Relaxed crystal structures

NbWS4 (P-6m2), relaxed in vdW-DF3-opt2:
{"group": "P-6m2", "cell": {"a": 3.242, "c": 12.192}, "sites": [["Nb", "1c", "1/3", "2/3", 0], ["W", "1f", "2/3", "1/3", 0.5], ["S", "2i", "2/3", "1/3", 0.1308], ["S", "2h", "1/3", "2/3", 0.3731]]}

Nb2WTe3S6 (Pmc21), relaxed in vdW-DF3-opt2:
{"group": "Pmc2_1", "cell": {"a": 9.648, "b": 9.69, "c": 5.78}, "sites": [["Nb", "2a", 0, 0.0822, 0.0001], ["Nb", "2a", 0, 0.4163, 0], ["W", "2a", 0, 0.749, 0], ["S", "4c", 0.1616, 0.0882, 0.3357], ["S", "4c", 0.1622, 0.4141, 0.3355], ["S", "4c", 0.1611, 0.751, 0.3238], ["Te", "2b", 0.5, -0.0119, 0.0602], ["Te", "2b", 0.5, 0.2894, 0.0783], ["Te", "2b", 0.5, 0.6538, 0.1065]]}

NbTeS4 (P21/c), relaxed in vdW-DF3-opt2:
{"group": "P2_1/c", "cell": {"a": 16.592, "b": 5.857, "c": 6.181, "beta": 96.22}, "sites": [["Te", "2a", 0, 0, 0], ["Te", "2c", 0, 0, 0.5], ["Nb", "4e", 0.3137, 0.2499, 0.0919], ["S", "4e", 0.3845, 0.5284, 0.3627], ["S", "4e", 0.4339, 0.2016, 0.3769], ["S", "4e", 0.2433, 0.969, 0.3215], ["S", "4e", 0.1938, 0.2946, 0.3071]]}

NbS4 (P-1), no spin, relaxed in vdW-DF3-opt2:
{"group": "P-1", "cell": {"a": 7, "b": 5.315, "c": 6.264, "alpha": 89.25, "beta": 77.76, "gamma": 67.21}, "sites": [["Nb", "2i", 0.0003, -0.0007, 0.2343], ["S", "2i", 0.1918, 0.2102, 0.9526], ["S", "2i", 0.3213, 0.7837, 0.9257], ["S", "2i", 0.1858, 0.6062, 0.4619], ["S", "2i", 0.3025, 0.9106, 0.4292]]}

NbTeSe4 (P21/c), relaxed in vdW-DF3-opt2:
{"group": "P2_1/c", "cell": {"a": 16.775, "b": 5.879, "c": 6.414, "beta": 96.71}, "sites": [["Te", "2a", 0, 0, 0], ["Te", "2c", 0, 0, 0.5], ["Nb", "4e", 0.3143, 0.2489, 0.0962], ["Se", "4e", 0.3801, 0.5615, 0.3653], ["Se", "4e", 0.4388, 0.1768, 0.3874], ["Se", "4e", 0.246, 0.9395, 0.3261], ["Se", "4e", 0.19, 0.3196, 0.3086]]}

NbTeS4 (P21/c), relaxed in r2SCAN:
{"group": "P2_1/c", "cell": {"a": 17.613, "b": 5.954, "c": 6.191, "beta": 95.8}, "sites": [["Te", "2a", 0, 0, 0], ["Te", "2c", 0, 0, 0.5], ["Nb", "4e", 0.3139, 0.2501, 0.0895], ["S", "4e", 0.3816, 0.5219, 0.3592], ["S", "4e", 0.4267, 0.2036, 0.3719], ["S", "4e", 0.2466, 0.9773, 0.32], ["S", "4e", 0.2014, 0.2947, 0.3072]]}

NbTeS4 (P21/c), relaxed in vdW-DF3-opt2:
{"group": "P2_1/c", "cell": {"a": 16.582, "b": 5.387, "c": 6.242, "beta": 95.88}, "sites": [["Te", "4e", 0.9655, 0.2501, 0.9906], ["Nb", "4e", 0.3102, 0.2502, 0.0854], ["S", "4e", 0.3816, 0.5503, 0.3554], ["S", "4e", 0.4299, 0.1938, 0.3678], ["S", "4e", 0.2388, 0.9508, 0.3157], ["S", "4e", 0.1905, 0.3076, 0.3029]]}

NbTeS4 (P-1), relaxed in vdW-DF3-opt2:
{"group": "P-1", "cell": {"a": 16.64, "b": 5.378, "c": 6.255, "alpha": 89.82, "beta": 95.9, "gamma": 89.77}, "sites": [["Te", "2i", 0.9647, 0.2513, -0.0094], ["Te", "2i", 0.9647, 0.2513, 0.4902], ["Nb", "2i", 0.3107, 0.2491, 0.098], ["Nb", "2i", 0.3108, 0.2485, 0.5711], ["S", "2i", 0.3832, 0.5516, 0.3538], ["S", "2i", 0.4324, 0.1943, 0.3677], ["S", "2i", 0.2383, 0.9467, 0.3153], ["S", "2i", 0.1889, 0.3043, 0.3012], ["S", "2i", 0.3811, 0.9501, 0.8557], ["S", "2i", 0.4264, 0.3082, 0.866], ["S", "2i", 0.2402, 0.5463, 0.814], ["S", "2i", 0.195, 0.188, 0.803]]}

NbTeS4 (P21/c), relaxed in vdW-DF3-opt2:
{"group": "P2_1/c", "cell": {"a": 33.171, "b": 5.365, "c": 6.238, "beta": 94.61}, "sites": [["Te", "4e", 0.0427, 0.2503, -0.1051], ["Te", "4e", 0.0787, 0.7503, -0.0896], ["Nb", "4e", 0.2156, 0.2503, -0.0296], ["Nb", "4e", 0.4052, 0.7506, 0.8237], ["S", "4e", 0.2512, 0.5514, 0.735], ["S", "4e", 0.2753, 0.1934, 0.7461], ["S", "4e", 0.1799, 0.9497, 0.7055], ["S", "4e", 0.1558, 0.308, 0.6949], ["S", "4e", 0.4408, 0.0509, 0.5881], ["S", "4e", 0.465, 0.6936, 0.5994], ["S", "4e", 0.3695, 0.449, 0.5594], ["S", "4e", 0.3454, 0.8063, 0.548]]}

NbTeS4 (Cmc21), relaxed in vdW-DF3-opt2:
{"group": "Cmc2_1", "cell": {"a": 3.379, "b": 12.735, "c": 12.799}, "sites": [["Nb", "4a", 0, 0.2118, 0.25], ["Te", "4a", 0, 0.3172, 0.4467], ["S", "4a", 0, 0.2873, 0.0633], ["S", "4a", 0, 0.8543, 0.248], ["S", "4a", 0, 0.5795, 0.1795], ["S", "4a", 0, 0.5934, 0.3404]]}
